Relaxed surfaces of TcSc17Mo2TaO36 (P1)

Miller indices refer to the conventional cell with roughly a = 9.2 Å, b = 9.2 Å, c = 8.7 Å, alpha = 90.1°, beta = 89.5°, gamma = 119.3°. A slab's termination, or an adsorbate's site, needn't be the most stable one. Unless it was free, the lattice is the bulk crystal's, which may come from another functional.

A (001) slab (4 Mo, 72 O, 34 Sc, 2 Ta and 2 Tc atoms, net moment 6 μB), relaxed in r2SCAN with the first 54 atoms held:
114
Lattice="9.2296 0 0 -4.5294 8.0291 0 0 0 31.5406" pbc="T T F"
Sc 0.987 3.434 11.679
O -0.652 7.125 11.923
O -1.002 3.804 11.971
O 2.042 5.221 11.963
O 7.67 0.31 12.386
O 0.99 1.348 12.437
O 5.399 6.609 12.427
O 3.705 1.44 13.291
O 6.317 2.485 13.272
O 4.124 4.21 13.285
O 0.897 3.672 13.819
O -1.75 5.588 13.792
O 1.261 6.973 13.759
Sc -1.209 3.668 14.116
Sc 2.285 5.166 14.085
Sc -0.707 7.4 14.069
Mo 4.731 2.724 14.326
Sc 7.139 0.33 14.473
Sc 1.458 1.805 14.53
Sc 5.595 6.076 14.552
O 3.647 6.568 14.81
O -2.59 7.887 14.833
O -0.693 1.786 14.882
O 5.732 4.009 15.34
O 5.395 1.25 15.356
O 3.173 2.871 15.393
O -0.449 6.965 16.147
O 1.835 5.153 16.162
O -0.826 4.009 16.25
O 7.506 0.243 16.696
O 1.157 1.644 16.652
O 5.548 6.328 16.653
Tc -0.794 1.964 16.924
Sc 3.456 6.301 16.985
Sc -2.258 7.77 16.959
Ta 0.193 5.416 17.24
Sc 5.506 0.685 17.423
Sc 6.132 4.478 17.437
Sc 2.571 3.054 17.472
O 3.575 1.199 17.731
O 6.627 2.483 17.659
O 4.027 4.458 17.754
O -1.5 5.7 18.25
O 1.247 6.768 18.235
O 0.875 3.981 18.367
O -0.556 1.543 18.928
O -2.859 7.986 19.017
O 3.878 6.795 19.066
O 5.487 1.032 19.561
O 2.921 2.951 19.621
O 5.93 4.246 19.571
Sc 3.437 1.021 19.874
Sc 6.941 2.422 19.885
Sc 3.971 4.735 19.872
O -0.599 6.814 7.369
O -0.96 3.771 7.602
O 1.883 4.988 7.584
O 5.449 6.333 7.939
O 7.644 0.476 7.972
O 1.076 1.512 8.004
Ta 0.17 5.421 8.349
Sc 3.458 6.333 8.371
Sc -2.299 7.653 8.356
Tc -0.668 2.107 8.468
Sc 5.567 0.728 8.825
O 3.619 1.23 8.847
Sc 2.451 3.066 8.779
Sc 6.107 4.533 8.828
O 6.542 2.532 9.022
O 4.008 4.413 9.024
O 1.189 6.736 9.449
O -1.523 5.663 9.527
O 0.645 3.731 9.565
O -0.658 1.582 10.324
O -2.783 7.951 10.339
O 3.757 6.724 10.363
O 5.43 0.98 10.848
O 2.835 2.927 10.854
O 5.867 4.271 10.892
Sc 3.365 0.982 11.176
Sc 6.856 2.434 11.233
Sc 3.912 4.728 11.175
Mo 0.097 0.028 11.399
Sc -1.984 5.647 11.633
Sc 1.483 7.14 11.614
Mo 0.134 0.071 20.036
Sc -1.938 5.61 20.345
Sc 1.483 7.197 20.333
Sc 1.078 3.494 20.39
O -0.921 3.812 20.635
O -0.615 7.156 20.603
O 2.123 5.289 20.656
O 7.723 0.299 21.066
O 1.008 1.42 21.098
O -3.722 6.678 21.105
O 3.637 1.44 21.997
O 6.416 2.474 21.977
O 4.243 4.36 21.983
O 0.983 3.766 22.536
O -1.67 5.568 22.499
O 1.26 7.007 22.504
Sc -1.164 3.575 22.69
Sc 2.462 5.213 22.697
Sc -0.728 7.51 22.656
Sc 7.246 0.447 23.099
Sc 1.522 1.754 23.106
Sc 5.586 6.116 23.13
Mo 4.799 2.79 23.264
O -0.52 1.792 23.535
O 3.686 6.687 23.528
O -2.595 7.84 23.549
O 5.403 1.27 24.031
O 3.167 3.02 24.011
O 5.819 4.067 24.039

A (001) slab (4 Mo, 72 O, 34 Sc, 2 Ta and 2 Tc atoms, net moment 6 μB), relaxed in r2SCAN with the first 50 atoms held:
114
Lattice="9.2296 0 0 -4.5294 8.0291 0 0 0 31.4595" pbc="T T F"
O 6.564 2.446 11.837
O 3.512 1.162 11.909
O 3.964 4.42 11.932
O -1.562 5.662 12.428
O 1.184 6.731 12.413
O 0.813 3.943 12.545
O -0.618 1.505 13.106
O 3.815 6.757 13.244
O -2.922 7.949 13.195
O 5.425 0.994 13.739
O 5.867 4.209 13.749
O 2.858 2.913 13.799
Sc 3.375 0.984 14.052
Sc 6.879 2.384 14.063
Sc 3.908 4.697 14.05
Mo 0.083 0.024 14.256
Sc -1.992 5.6 14.509
Sc 1.45 7.145 14.483
Sc 0.987 3.434 14.554
O -1.002 3.804 14.846
O 2.042 5.221 14.838
O -0.652 7.125 14.798
O 7.67 0.31 15.261
O 0.99 1.348 15.312
O 5.399 6.609 15.302
O 6.317 2.485 16.147
O 3.705 1.44 16.167
O 4.124 4.21 16.16
O 1.261 6.973 16.634
O 0.897 3.672 16.694
O -1.75 5.588 16.667
Sc -0.707 7.4 16.944
Sc -1.209 3.668 16.991
Sc 2.285 5.166 16.961
Mo 4.731 2.724 17.201
Sc 7.139 0.33 17.348
Sc 1.458 1.805 17.406
Sc 5.595 6.076 17.427
O 3.647 6.568 17.685
O -2.59 7.887 17.708
O -0.693 1.786 17.758
O 5.395 1.25 18.231
O 5.732 4.009 18.215
O 3.173 2.871 18.269
O 1.835 5.153 19.038
O -0.449 6.965 19.022
O -0.826 4.009 19.126
O 1.157 1.644 19.528
O 5.548 6.328 19.528
O 7.506 0.243 19.571
O 3.626 1.395 7.453
O 6.302 2.38 7.503
O 4.056 4.193 7.479
O -1.737 5.629 7.948
O 1.214 6.841 7.893
O 0.727 3.653 7.985
Mo 4.651 2.662 8.231
Sc 2.159 5.08 8.346
Sc -0.703 7.356 8.363
Sc -1.34 3.713 8.455
Sc 6.957 0.269 8.747
Sc 1.424 1.898 8.81
Sc 5.6 5.975 8.795
O 3.632 6.531 8.927
O -2.68 7.914 8.96
O -0.787 1.713 9.054
O 5.252 1.11 9.51
O 3.085 2.897 9.542
O 5.81 4.006 9.475
O 1.767 5.172 10.343
O -0.569 6.902 10.346
O -0.848 3.93 10.473
O 1.092 1.633 10.845
O 5.498 6.3 10.832
O 7.405 0.18 10.863
Tc -0.875 1.913 11.093
Sc -2.343 7.773 11.126
Sc 3.414 6.263 11.152
Ta 0.13 5.387 11.486
Sc 5.426 0.671 11.571
Sc 2.548 3.015 11.62
Sc 6.057 4.419 11.574
Tc -0.783 1.958 19.822
Sc 3.466 6.329 19.899
Sc -2.309 7.778 19.861
Ta 0.19 5.416 20.061
Sc 5.518 0.711 20.31
Sc 6.104 4.478 20.333
Sc 2.578 3.034 20.358
O 6.621 2.498 20.544
O 3.563 1.174 20.617
O 4.009 4.453 20.635
O -1.497 5.629 21.121
O 1.218 6.797 21.092
O 0.951 4.024 21.239
O -0.504 1.678 21.774
O -2.856 7.873 21.91
O 3.812 6.774 21.957
O 5.481 1.078 22.474
O 5.878 4.243 22.511
O 2.968 2.914 22.574
Sc 3.379 0.913 22.669
Sc 7.056 2.422 22.678
Sc 3.914 4.811 22.688
Sc -1.878 5.661 23.132
Sc 1.544 7.14 23.084
Mo 0.175 0.026 23.175
Sc 1.022 3.526 23.19
O -0.501 7.127 23.501
O -0.944 3.919 23.568
O 2.065 5.228 23.615
O 7.726 0.446 23.835
O 1.116 1.392 23.915
O 5.441 6.59 24.041
